Relaxed crystal structures

ScAlN2 (Pna21), relaxed in HSE06:
{"group": "Pna2_1", "cell": {"a": 5.761, "b": 6.754, "c": 4.962}, "sites": [["Sc", "4a", 0.0932, 0.1242, 0], ["Al", "4a", 0.0755, 0.6262, 0.018], ["N", "4a", 0.0609, 0.6098, 0.3978], ["N", "4a", 0.0992, 0.1404, 0.4326]]}

ScGaN2 (Pna21), relaxed in HSE06:
{"group": "Pna2_1", "cell": {"a": 5.817, "b": 6.782, "c": 5.168}, "sites": [["Sc", "4a", 0.093, 0.1243, 0], ["Ga", "4a", 0.078, 0.6266, 0.0106], ["N", "4a", 0.0649, 0.6146, 0.3884], ["N", "4a", 0.0936, 0.1341, 0.4107]]}

ScInN2 (Pna21), relaxed in HSE06:
{"group": "Pna2_1", "cell": {"a": 6.121, "b": 7.05, "c": 5.505}, "sites": [["Sc", "4a", 0.0848, 0.1257, 0], ["In", "4a", 0.0854, 0.6251, 0.0008], ["N", "4a", 0.0854, 0.6295, 0.3958], ["N", "4a", 0.078, 0.1193, 0.3818]]}

YAlN2 (Pna21), relaxed in HSE06:
{"group": "Pna2_1", "cell": {"a": 5.959, "b": 6.992, "c": 5.238}, "sites": [["Y", "4a", 0.1059, 0.1212, 0], ["Al", "4a", 0.0704, 0.6267, 0.0219], ["N", "4a", 0.0409, 0.6001, 0.3786], ["N", "4a", 0.1106, 0.1506, 0.4453]]}

YGaN2 (Pna21), relaxed in HSE06:
{"group": "Pna2_1", "cell": {"a": 6.064, "b": 7.122, "c": 5.286}, "sites": [["Y", "4a", 0.1061, 0.1221, 0], ["Ga", "4a", 0.0723, 0.6279, 0.0193], ["N", "4a", 0.0433, 0.6051, 0.3858], ["N", "4a", 0.1036, 0.143, 0.4388]]}

YInN2 (Pna21), relaxed in HSE06:
{"group": "Pna2_1", "cell": {"a": 6.419, "b": 7.414, "c": 5.575}, "sites": [["Y", "4a", 0.0941, 0.1252, 0], ["In", "4a", 0.0793, 0.6268, 0.0065], ["N", "4a", 0.069, 0.6192, 0.3958], ["N", "4a", 0.0899, 0.1281, 0.4102]]}
